Relaxed structures from a DFT study of the reaction Ni* + BBr3(g) → [1 B in Ni's place, with 1 Br adsorbed]* + NiBr2(g) at a top Ni atom (originally bonded to 5 O) on bare NiO(100)

They can include metastable forms and reference structures, such as a clean host or a free molecule. Learned potentials proposed many of the starting structures, and made any amorphous part.

A slab (BBrNi79O80, net moment 2 μB), relaxed in r2SCAN+rVV10 with the first 64 atoms held:
161
Lattice="11.7531 0 0 2.9383 11.7208 0 0 0 27.5" pbc="T T F"
O 0 0.001 6
O 2.938 0.001 6
O 5.876 0.001 6
O 8.815 0.001 6
Ni 1.469 1.471 6.013
Ni 4.407 1.471 6.012
Ni 7.346 1.471 6.012
Ni 10.284 1.471 6.012
O 2.938 2.932 6
O 5.876 2.932 6
O 8.815 2.932 6
O 11.753 2.932 6
Ni 1.469 4.401 6.013
Ni 4.407 4.401 6.013
Ni 7.346 4.401 6.013
Ni 10.284 4.401 6.013
O 2.938 5.862 6
O 5.876 5.862 6
O 8.815 5.862 6
O 11.753 5.862 6
Ni 4.407 7.331 6.013
Ni 7.346 7.331 6.013
Ni 10.284 7.331 6.013
Ni 13.222 7.331 6.013
O 2.938 8.792 6
O 5.877 8.792 6
O 8.815 8.792 6
O 11.753 8.792 6
Ni 4.407 10.261 6.013
Ni 7.346 10.261 6.013
Ni 10.284 10.261 6.013
Ni 13.222 10.261 6.013
Ni 2.938 2.915 8.049
Ni 5.877 2.915 8.049
Ni 8.815 2.915 8.049
Ni 11.753 2.915 8.049
Ni 2.938 5.845 8.049
Ni 5.877 5.845 8.049
Ni 8.815 5.845 8.049
Ni 11.753 5.845 8.049
Ni 2.938 8.775 8.049
Ni 5.877 8.775 8.049
Ni 8.815 8.775 8.049
Ni 11.753 8.775 8.049
Ni 2.938 11.705 8.049
Ni 5.876 11.705 8.049
Ni 8.815 11.705 8.049
Ni 11.753 11.705 8.049
O 1.469 1.448 8.062
O 4.407 1.448 8.061
O 7.346 1.448 8.061
O 10.284 1.448 8.062
O 1.469 4.378 8.062
O 4.407 4.378 8.062
O 7.346 4.378 8.062
O 10.284 4.378 8.062
O 4.407 7.308 8.062
O 7.346 7.308 8.062
O 10.284 7.308 8.062
O 13.222 7.308 8.062
O 4.407 10.238 8.062
O 7.346 10.238 8.062
O 10.284 10.238 8.062
O 13.222 10.238 8.062
Ni 1.473 1.442 10.138
Ni 4.41 1.443 10.135
Ni 7.348 1.442 10.128
Ni 10.288 1.439 10.133
O 2.938 2.909 10.135
O 5.878 2.908 10.126
O 8.815 2.899 10.12
O 11.752 2.902 10.131
Ni 1.463 4.357 10.131
Ni 4.418 4.362 10.132
Ni 7.347 4.375 10.132
Ni 10.28 4.368 10.127
O 2.95 5.842 10.119
O 8.814 5.838 10.126
O 11.76 5.833 10.113
Ni 4.409 7.298 10.102
Ni 7.344 7.305 10.148
Ni 10.28 7.306 10.127
Ni 13.214 7.305 10.128
O 2.95 8.762 10.127
O 8.81 8.769 10.128
O 11.756 8.773 10.132
Ni 4.42 10.239 10.136
Ni 7.347 10.232 10.134
Ni 10.284 10.229 10.137
Ni 13.216 10.239 10.125
O 2.943 11.691 10.134
O 5.881 11.698 10.132
O 8.821 11.699 10.126
O 11.759 11.694 10.13
O 5.854 5.859 10.159
O 5.852 8.748 10.161
Ni 2.904 5.763 12.135
O 1.47 1.436 12.21
O 4.412 1.447 12.2
O 7.355 1.434 12.193
O 10.293 1.416 12.203
Ni 2.94 2.911 12.238
Ni 5.885 2.901 12.214
Ni 8.825 2.886 12.206
Ni 11.756 2.896 12.221
O 7.367 4.347 12.171
O 10.278 4.345 12.179
O 1.469 4.352 12.226
O 4.418 4.379 12.198
Ni 8.818 5.831 12.214
Ni 11.75 5.822 12.171
O 7.346 7.303 12.214
O 10.284 7.307 12.18
O 13.253 7.298 12.195
Ni 11.765 8.735 12.237
Ni 2.908 8.811 12.157
Ni 8.822 8.764 12.222
O 4.411 10.221 12.211
O 10.307 10.224 12.205
O 13.229 10.217 12.209
O 7.37 10.252 12.181
Ni 2.954 11.688 12.23
Ni 5.889 11.705 12.221
Ni 8.829 11.701 12.213
Ni 11.754 11.69 12.21
Ni 5.91 5.821 12.273
Ni 5.916 8.793 12.285
O 4.413 7.337 12.504
B 3.71 7.308 13.75
O 11.666 5.794 14.126
O 3.2 6.086 14.136
Ni 10.268 4.332 14.24
O 8.833 5.814 14.243
Ni 10.253 7.264 14.238
O 3.172 8.49 14.236
Ni 13.184 10.235 14.25
O 2.933 0.02 14.259
Ni 1.483 1.433 14.265
Ni 7.352 1.418 14.252
Ni 10.3 1.396 14.259
Ni 4.409 1.455 14.259
O 8.838 2.844 14.257
O 5.874 2.861 14.252
O 11.743 2.851 14.261
O 2.943 2.969 14.269
Ni 7.4 4.312 14.254
Ni 4.495 4.411 14.263
O 6.035 5.69 14.257
Ni 7.292 7.28 14.285
O 8.865 8.745 14.259
O 11.813 8.744 14.295
O 6.049 8.894 14.28
Ni 4.52 10.168 14.266
Ni 10.295 10.198 14.261
Ni 7.418 10.256 14.264
O 2.94 11.588 14.273
O 8.847 11.698 14.257
O 11.759 11.665 14.258
Ni 1.386 4.346 14.415
Ni 13.094 7.14 14.504
Br 1.485 5.642 16.608

A slab (BBrNi79O80, net moment 2 μB), relaxed in r2SCAN+rVV10 with the first 64 atoms held:
161
Lattice="11.7531 0 0 2.9383 11.7208 0 0 0 27.5" pbc="T T F"
O 0 0.001 6
O 2.938 0.001 6
O 5.876 0.001 6
O 8.815 0.001 6
Ni 1.469 1.471 6.013
Ni 4.407 1.471 6.012
Ni 7.346 1.471 6.012
Ni 10.284 1.471 6.012
O 2.938 2.932 6
O 5.876 2.932 6
O 8.815 2.932 6
O 11.753 2.932 6
Ni 1.469 4.401 6.013
Ni 4.407 4.401 6.013
Ni 7.346 4.401 6.013
Ni 10.284 4.401 6.013
O 2.938 5.862 6
O 5.876 5.862 6
O 8.815 5.862 6
O 11.753 5.862 6
Ni 4.407 7.331 6.013
Ni 7.346 7.331 6.013
Ni 10.284 7.331 6.013
Ni 13.222 7.331 6.013
O 2.938 8.792 6
O 5.877 8.792 6
O 8.815 8.792 6
O 11.753 8.792 6
Ni 4.407 10.261 6.013
Ni 7.346 10.261 6.013
Ni 10.284 10.261 6.013
Ni 13.222 10.261 6.013
Ni 2.938 2.915 8.049
Ni 5.877 2.915 8.049
Ni 8.815 2.915 8.049
Ni 11.753 2.915 8.049
Ni 2.938 5.845 8.049
Ni 5.877 5.845 8.049
Ni 8.815 5.845 8.049
Ni 11.753 5.845 8.049
Ni 2.938 8.775 8.049
Ni 5.877 8.775 8.049
Ni 8.815 8.775 8.049
Ni 11.753 8.775 8.049
Ni 2.938 11.705 8.049
Ni 5.876 11.705 8.049
Ni 8.815 11.705 8.049
Ni 11.753 11.705 8.049
O 1.469 1.448 8.062
O 4.407 1.448 8.061
O 7.346 1.448 8.061
O 10.284 1.448 8.062
O 1.469 4.378 8.062
O 4.407 4.378 8.062
O 7.346 4.378 8.062
O 10.284 4.378 8.062
O 4.407 7.308 8.062
O 7.346 7.308 8.062
O 10.284 7.308 8.062
O 13.222 7.308 8.062
O 4.407 10.238 8.062
O 7.346 10.238 8.062
O 10.284 10.238 8.062
O 13.222 10.238 8.062
Ni 1.473 1.443 10.127
Ni 4.406 1.44 10.137
Ni 7.345 1.441 10.132
Ni 10.279 1.441 10.124
O 2.943 2.907 10.126
O 5.874 2.906 10.132
O 8.812 2.904 10.119
O 11.755 2.905 10.118
Ni 1.473 4.371 10.131
Ni 4.409 4.37 10.147
Ni 7.343 4.37 10.132
Ni 10.283 4.37 10.128
O 8.814 5.837 10.128
O 11.753 5.837 10.128
Ni 4.409 7.295 10.099
Ni 7.351 7.291 10.135
Ni 10.285 7.303 10.138
Ni 13.217 7.291 10.134
O 2.946 8.757 10.12
O 5.873 8.754 10.127
O 8.812 8.767 10.134
O 11.755 8.763 10.135
Ni 4.41 10.241 10.127
Ni 7.354 10.239 10.125
Ni 10.285 10.226 10.139
Ni 13.208 10.237 10.132
O 2.935 11.691 10.113
O 5.881 11.692 10.132
O 8.815 11.694 10.131
O 11.747 11.69 10.131
O 2.962 5.858 10.16
O 5.855 5.858 10.158
Ni 2.881 8.793 12.139
O 1.478 1.434 12.182
O 4.402 1.411 12.204
O 7.345 1.423 12.196
O 10.272 1.435 12.176
Ni 2.944 2.894 12.22
Ni 5.873 2.888 12.224
Ni 8.817 2.89 12.203
Ni 11.747 2.89 12.198
O 1.455 4.347 12.171
O 7.363 4.344 12.175
O 4.411 4.358 12.215
O 10.283 4.363 12.189
Ni 8.821 5.824 12.216
Ni 11.751 5.825 12.215
O 7.337 7.299 12.208
O 10.283 7.302 12.207
O 13.235 7.288 12.2
Ni 8.816 8.749 12.23
Ni 5.926 8.79 12.155
Ni 11.762 8.758 12.243
O 4.415 10.194 12.195
O 7.34 10.221 12.211
O 10.279 10.216 12.212
O 13.213 10.217 12.225
Ni 2.937 11.685 12.173
Ni 5.857 11.678 12.237
Ni 8.821 11.688 12.214
Ni 11.754 11.68 12.224
Ni 2.927 5.797 12.275
Ni 5.901 5.789 12.278
O 4.446 7.286 12.504
B 4.421 7.985 13.752
O 11.737 0.046 14.13
O 3.196 8.492 14.138
Ni 1.466 1.439 14.238
Ni 10.273 1.432 14.24
O 11.732 2.882 14.242
Ni 10.285 4.349 14.246
O 11.727 5.826 14.249
O 5.603 8.523 14.236
Ni 4.404 1.416 14.263
Ni 7.342 1.405 14.255
O 2.946 2.834 14.258
O 5.872 2.827 14.255
O 8.828 2.866 14.254
Ni 1.441 4.292 14.253
Ni 7.377 4.278 14.259
Ni 4.409 4.398 14.291
O 6.01 5.646 14.271
O 2.816 5.653 14.261
O 8.85 5.828 14.252
Ni 7.299 7.17 14.258
Ni 13.274 7.189 14.26
Ni 10.294 7.28 14.262
O 11.81 8.744 14.277
O 8.734 8.751 14.274
Ni 10.299 10.184 14.264
Ni 7.378 10.253 14.253
O 5.877 11.625 14.293
O 8.827 11.653 14.259
O 11.732 11.678 14.259
Ni 13.225 10.299 14.425
Ni 4.276 10.342 14.504
Br 2.769 10.204 16.611

A slab (BBrNi79O80, net moment 2 μB), relaxed in r2SCAN+rVV10 with the first 64 atoms held:
161
Lattice="11.7531 0 0 2.9383 11.7208 0 0 0 27.5" pbc="T T F"
O 0 0.001 6
O 2.938 0.001 6
O 5.876 0.001 6
O 8.815 0.001 6
Ni 1.469 1.471 6.013
Ni 4.407 1.471 6.012
Ni 7.346 1.471 6.012
Ni 10.284 1.471 6.012
O 2.938 2.932 6
O 5.876 2.932 6
O 8.815 2.932 6
O 11.753 2.932 6
Ni 1.469 4.401 6.013
Ni 4.407 4.401 6.013
Ni 7.346 4.401 6.013
Ni 10.284 4.401 6.013
O 2.938 5.862 6
O 5.876 5.862 6
O 8.815 5.862 6
O 11.753 5.862 6
Ni 4.407 7.331 6.013
Ni 7.346 7.331 6.013
Ni 10.284 7.331 6.013
Ni 13.222 7.331 6.013
O 2.938 8.792 6
O 5.877 8.792 6
O 8.815 8.792 6
O 11.753 8.792 6
Ni 4.407 10.261 6.013
Ni 7.346 10.261 6.013
Ni 10.284 10.261 6.013
Ni 13.222 10.261 6.013
Ni 2.938 2.915 8.049
Ni 5.877 2.915 8.049
Ni 8.815 2.915 8.049
Ni 11.753 2.915 8.049
Ni 2.938 5.845 8.049
Ni 5.877 5.845 8.049
Ni 8.815 5.845 8.049
Ni 11.753 5.845 8.049
Ni 2.938 8.775 8.049
Ni 5.877 8.775 8.049
Ni 8.815 8.775 8.049
Ni 11.753 8.775 8.049
Ni 2.938 11.705 8.049
Ni 5.876 11.705 8.049
Ni 8.815 11.705 8.049
Ni 11.753 11.705 8.049
O 1.469 1.448 8.062
O 4.407 1.448 8.061
O 7.346 1.448 8.061
O 10.284 1.448 8.062
O 1.469 4.378 8.062
O 4.407 4.378 8.062
O 7.346 4.378 8.062
O 10.284 4.378 8.062
O 4.407 7.308 8.062
O 7.346 7.308 8.062
O 10.284 7.308 8.062
O 13.222 7.308 8.062
O 4.407 10.238 8.062
O 7.346 10.238 8.062
O 10.284 10.238 8.062
O 13.222 10.238 8.062
Ni 1.472 1.439 10.134
Ni 4.41 1.442 10.131
Ni 7.35 1.443 10.129
Ni 10.287 1.438 10.132
O 2.939 2.912 10.131
O 5.879 2.909 10.127
O 8.822 2.905 10.123
O 11.757 2.906 10.129
Ni 1.462 4.361 10.121
Ni 4.42 4.364 10.131
Ni 7.35 4.374 10.133
Ni 10.283 4.373 10.133
O 2.947 5.845 10.127
O 8.813 5.837 10.128
O 11.761 5.835 10.131
Ni 4.41 7.298 10.1
Ni 7.344 7.302 10.149
Ni 10.28 7.302 10.13
Ni 13.213 7.304 10.13
O 2.949 8.755 10.13
O 8.812 8.765 10.128
O 11.758 8.767 10.123
Ni 4.419 10.238 10.137
Ni 7.345 10.229 10.134
Ni 10.279 10.234 10.13
Ni 13.217 10.245 10.133
O 2.944 11.693 10.132
O 5.879 11.697 10.13
O 8.814 11.701 10.122
O 11.754 11.697 10.126
O 5.854 5.856 10.16
O 5.853 8.743 10.162
Ni 2.917 5.764 12.146
O 1.477 1.445 12.2
O 4.41 1.448 12.197
O 7.354 1.44 12.188
O 10.295 1.428 12.198
Ni 2.95 2.898 12.222
Ni 5.89 2.898 12.214
Ni 8.832 2.889 12.21
Ni 11.75 2.884 12.208
O 7.373 4.346 12.176
O 1.471 4.368 12.202
O 4.411 4.375 12.202
O 10.303 4.362 12.199
Ni 8.823 5.83 12.223
Ni 11.753 5.835 12.218
O 7.347 7.297 12.216
O 10.289 7.286 12.184
O 13.254 7.284 12.218
Ni 2.909 8.828 12.158
Ni 8.816 8.762 12.221
Ni 11.747 8.769 12.195
O 4.416 10.214 12.211
O 7.36 10.247 12.175
O 10.279 10.233 12.188
O 13.222 10.223 12.216
Ni 2.943 11.68 12.232
Ni 5.884 11.697 12.219
Ni 8.823 11.702 12.209
Ni 11.757 11.686 12.214
Ni 5.92 5.811 12.278
Ni 5.906 8.782 12.286
O 4.413 7.267 12.518
B 3.718 7.272 13.765
Ni 1.42 4.284 14.236
O 3.169 6.081 14.222
Ni 10.257 7.285 14.247
O 3.18 8.474 14.179
O 8.838 8.745 14.249
O 11.702 8.732 14.181
O 2.97 11.649 14.241
O 11.725 11.698 14.228
O 2.939 0.012 14.254
Ni 1.472 1.402 14.256
Ni 4.413 1.439 14.255
Ni 7.353 1.421 14.251
Ni 10.296 1.385 14.261
O 5.873 2.858 14.251
O 8.852 2.858 14.255
O 11.748 2.866 14.256
O 2.942 2.981 14.264
Ni 7.416 4.311 14.261
Ni 10.29 4.34 14.257
Ni 4.514 4.401 14.261
O 6.046 5.682 14.268
O 8.866 5.812 14.257
O 11.811 5.791 14.268
Ni 7.292 7.285 14.29
Ni 13.109 7.347 14.33
O 6.028 8.885 14.274
Ni 4.488 10.169 14.287
Ni 10.283 10.214 14.257
Ni 7.401 10.25 14.261
O 8.83 11.7 14.25
Ni 13.155 10.274 14.444
Br 13.34 9.72 16.741

A slab (BBrNi79O80, net moment 2 μB), relaxed in r2SCAN+rVV10 with the first 64 atoms held:
161
Lattice="11.7531 0 0 2.9383 11.7208 0 0 0 27.5" pbc="T T F"
O 0 0.001 6
O 2.938 0.001 6
O 5.876 0.001 6
O 8.815 0.001 6
Ni 1.469 1.471 6.013
Ni 4.407 1.471 6.012
Ni 7.346 1.471 6.012
Ni 10.284 1.471 6.012
O 2.938 2.932 6
O 5.876 2.932 6
O 8.815 2.932 6
O 11.753 2.932 6
Ni 1.469 4.401 6.013
Ni 4.407 4.401 6.013
Ni 7.346 4.401 6.013
Ni 10.284 4.401 6.013
O 2.938 5.862 6
O 5.876 5.862 6
O 8.815 5.862 6
O 11.753 5.862 6
Ni 4.407 7.331 6.013
Ni 7.346 7.331 6.013
Ni 10.284 7.331 6.013
Ni 13.222 7.331 6.013
O 2.938 8.792 6
O 5.877 8.792 6
O 8.815 8.792 6
O 11.753 8.792 6
Ni 4.407 10.261 6.013
Ni 7.346 10.261 6.013
Ni 10.284 10.261 6.013
Ni 13.222 10.261 6.013
Ni 2.938 2.915 8.049
Ni 5.877 2.915 8.049
Ni 8.815 2.915 8.049
Ni 11.753 2.915 8.049
Ni 2.938 5.845 8.049
Ni 5.877 5.845 8.049
Ni 8.815 5.845 8.049
Ni 11.753 5.845 8.049
Ni 2.938 8.775 8.049
Ni 5.877 8.775 8.049
Ni 8.815 8.775 8.049
Ni 11.753 8.775 8.049
Ni 2.938 11.705 8.049
Ni 5.876 11.705 8.049
Ni 8.815 11.705 8.049
Ni 11.753 11.705 8.049
O 1.469 1.448 8.062
O 4.407 1.448 8.061
O 7.346 1.448 8.061
O 10.284 1.448 8.062
O 1.469 4.378 8.062
O 4.407 4.378 8.062
O 7.346 4.378 8.062
O 10.284 4.378 8.062
O 4.407 7.308 8.062
O 7.346 7.308 8.062
O 10.284 7.308 8.062
O 13.222 7.308 8.062
O 4.407 10.238 8.062
O 7.346 10.238 8.062
O 10.284 10.238 8.062
O 13.222 10.238 8.062
Ni 1.47 1.438 10.137
Ni 4.409 1.444 10.131
Ni 7.351 1.443 10.131
Ni 10.289 1.437 10.135
O 2.936 2.911 10.134
O 5.88 2.908 10.13
O 8.824 2.904 10.127
O 11.757 2.905 10.132
Ni 1.461 4.362 10.124
Ni 4.419 4.363 10.133
Ni 7.35 4.372 10.133
Ni 10.285 4.374 10.137
O 2.95 5.839 10.127
O 8.813 5.835 10.128
O 11.758 5.831 10.132
Ni 4.409 7.296 10.101
Ni 7.344 7.3 10.147
Ni 10.28 7.299 10.127
Ni 13.214 7.3 10.128
O 2.949 8.759 10.12
O 8.811 8.765 10.125
O 11.757 8.771 10.114
Ni 4.419 10.239 10.134
Ni 7.345 10.231 10.132
Ni 10.279 10.236 10.126
Ni 13.217 10.246 10.131
O 2.943 11.693 10.136
O 5.88 11.7 10.13
O 8.814 11.704 10.121
O 11.755 11.698 10.131
O 5.854 5.854 10.159
O 5.854 8.743 10.161
Ni 2.904 8.82 12.14
O 1.471 1.441 12.21
O 4.408 1.45 12.198
O 7.359 1.438 12.195
O 10.297 1.423 12.207
Ni 2.947 2.9 12.226
Ni 5.89 2.899 12.216
Ni 8.836 2.889 12.214
Ni 11.751 2.886 12.214
O 7.376 4.343 12.177
O 1.468 4.368 12.209
O 4.408 4.376 12.206
O 10.308 4.363 12.207
Ni 2.908 5.771 12.152
Ni 8.825 5.827 12.221
Ni 11.763 5.849 12.232
O 7.348 7.295 12.212
O 10.283 7.284 12.177
O 13.256 7.281 12.193
Ni 8.816 8.761 12.214
Ni 11.75 8.757 12.171
O 4.417 10.218 12.203
O 7.36 10.249 12.174
O 10.274 10.241 12.179
O 13.224 10.228 12.224
Ni 2.942 11.674 12.246
Ni 5.884 11.7 12.217
Ni 8.821 11.706 12.205
Ni 11.758 11.683 12.223
Ni 5.921 5.808 12.277
Ni 5.907 8.78 12.279
O 4.416 7.259 12.502
B 3.714 7.28 13.748
O 3.201 8.502 14.136
O 11.666 8.759 14.126
Ni 1.42 4.303 14.242
O 3.178 6.1 14.234
Ni 10.258 7.285 14.238
O 8.831 8.742 14.243
Ni 10.265 10.216 14.239
O 2.935 0.015 14.257
Ni 1.47 1.402 14.263
Ni 4.411 1.446 14.256
Ni 7.356 1.419 14.255
Ni 10.298 1.38 14.263
O 5.875 2.858 14.253
O 8.856 2.853 14.261
O 11.755 2.863 14.265
O 2.938 2.985 14.268
Ni 7.42 4.309 14.261
Ni 10.298 4.346 14.263
Ni 4.514 4.411 14.262
O 6.052 5.681 14.267
O 8.87 5.811 14.257
O 11.816 5.809 14.285
Ni 7.295 7.282 14.285
O 6.035 8.883 14.267
Ni 4.502 10.162 14.267
Ni 7.401 10.251 14.256
O 2.949 11.61 14.279
O 8.828 11.707 14.252
O 11.742 11.678 14.258
Ni 13.145 10.211 14.422
Ni 13.098 7.422 14.5
Br 13.24 8.923 16.61

A slab (BBrNi79O80, net moment 2 μB), relaxed in r2SCAN+rVV10 with the first 64 atoms held:
161
Lattice="11.7531 0 0 2.9383 11.7208 0 0 0 27.5" pbc="T T F"
O 0 0.001 6
O 2.938 0.001 6
O 5.876 0.001 6
O 8.815 0.001 6
Ni 1.469 1.471 6.013
Ni 4.407 1.471 6.012
Ni 7.346 1.471 6.012
Ni 10.284 1.471 6.012
O 2.938 2.932 6
O 5.876 2.932 6
O 8.815 2.932 6
O 11.753 2.932 6
Ni 1.469 4.401 6.013
Ni 4.407 4.401 6.013
Ni 7.346 4.401 6.013
Ni 10.284 4.401 6.013
O 2.938 5.862 6
O 5.876 5.862 6
O 8.815 5.862 6
O 11.753 5.862 6
Ni 4.407 7.331 6.013
Ni 7.346 7.331 6.013
Ni 10.284 7.331 6.013
Ni 13.222 7.331 6.013
O 2.938 8.792 6
O 5.877 8.792 6
O 8.815 8.792 6
O 11.753 8.792 6
Ni 4.407 10.261 6.013
Ni 7.346 10.261 6.013
Ni 10.284 10.261 6.013
Ni 13.222 10.261 6.013
Ni 2.938 2.915 8.049
Ni 5.877 2.915 8.049
Ni 8.815 2.915 8.049
Ni 11.753 2.915 8.049
Ni 2.938 5.845 8.049
Ni 5.877 5.845 8.049
Ni 8.815 5.845 8.049
Ni 11.753 5.845 8.049
Ni 2.938 8.775 8.049
Ni 5.877 8.775 8.049
Ni 8.815 8.775 8.049
Ni 11.753 8.775 8.049
Ni 2.938 11.705 8.049
Ni 5.876 11.705 8.049
Ni 8.815 11.705 8.049
Ni 11.753 11.705 8.049
O 1.469 1.448 8.062
O 4.407 1.448 8.061
O 7.346 1.448 8.061
O 10.284 1.448 8.062
O 1.469 4.378 8.062
O 4.407 4.378 8.062
O 7.346 4.378 8.062
O 10.284 4.378 8.062
O 4.407 7.308 8.062
O 7.346 7.308 8.062
O 10.284 7.308 8.062
O 13.222 7.308 8.062
O 4.407 10.238 8.062
O 7.346 10.238 8.062
O 10.284 10.238 8.062
O 13.222 10.238 8.062
Ni 1.467 1.439 10.133
Ni 4.402 1.442 10.135
Ni 7.342 1.444 10.13
Ni 10.283 1.439 10.128
O 2.936 2.905 10.132
O 5.873 2.911 10.131
O 8.812 2.907 10.125
O 11.753 2.901 10.122
Ni 1.468 4.375 10.135
Ni 4.394 4.365 10.135
Ni 7.35 4.363 10.122
Ni 10.288 4.372 10.13
O 5.862 5.841 10.126
O 8.81 5.833 10.121
O 11.755 5.838 10.128
Ni 4.406 7.297 10.1
Ni 7.354 7.303 10.129
Ni 10.287 7.303 10.133
O 5.864 8.76 10.128
O 8.812 8.772 10.126
O 11.756 8.765 10.129
Ni 4.397 10.236 10.136
Ni 7.351 10.241 10.124
Ni 10.286 10.232 10.131
Ni 13.221 10.227 10.135
O 2.935 11.693 10.128
O 5.875 11.692 10.133
O 8.811 11.701 10.128
O 11.749 11.701 10.121
O 2.962 5.858 10.162
Ni 13.224 7.303 10.151
O 2.963 8.743 10.164
O 1.469 1.423 12.199
O 4.404 1.433 12.206
O 10.275 1.433 12.192
O 7.335 1.453 12.198
Ni 2.926 2.894 12.219
Ni 5.861 2.905 12.223
Ni 8.818 2.897 12.205
Ni 11.746 2.888 12.208
O 1.449 4.346 12.176
O 4.4 4.375 12.207
O 7.338 4.365 12.201
O 10.28 4.355 12.185
Ni 5.904 5.777 12.152
Ni 8.814 5.839 12.199
Ni 11.745 5.833 12.224
O 7.315 7.292 12.187
O 10.279 7.297 12.198
O 13.222 7.297 12.218
Ni 5.908 8.805 12.161
Ni 8.811 8.751 12.207
Ni 11.744 8.759 12.226
O 4.406 10.209 12.208
O 7.339 10.228 12.206
O 10.275 10.243 12.19
O 13.201 10.242 12.179
Ni 2.929 11.688 12.216
Ni 5.867 11.685 12.23
Ni 8.816 11.702 12.208
Ni 11.74 11.7 12.207
Ni 2.904 5.817 12.284
Ni 2.908 8.776 12.289
O 4.424 7.291 12.542
B 5.14 7.284 13.79
O 8.814 2.882 14.249
Ni 7.4 4.322 14.249
Ni 10.287 4.345 14.249
O 8.819 5.763 14.194
O 5.652 6.069 14.212
O 5.655 8.497 14.219
O 8.817 8.817 14.205
Ni 1.466 1.388 14.257
Ni 4.398 1.429 14.26
Ni 7.333 1.444 14.254
Ni 10.278 1.413 14.25
O 2.942 2.827 14.256
O 11.733 2.855 14.254
O 5.876 2.978 14.266
Ni 1.403 4.305 14.262
Ni 4.305 4.403 14.267
O 2.769 5.672 14.269
O 11.713 5.82 14.253
Ni 10.29 7.28 14.277
Ni 13.265 7.272 14.292
O 11.706 8.742 14.255
O 2.768 8.873 14.276
Ni 4.304 10.143 14.267
Ni 10.287 10.22 14.25
Ni 13.153 10.24 14.26
Ni 7.405 10.258 14.262
O 5.883 11.585 14.27
O 2.944 11.701 14.251
O 8.812 11.717 14.253
O 11.724 11.712 14.254
Ni 7.518 7.289 14.533
Br 7.695 7.274 16.882
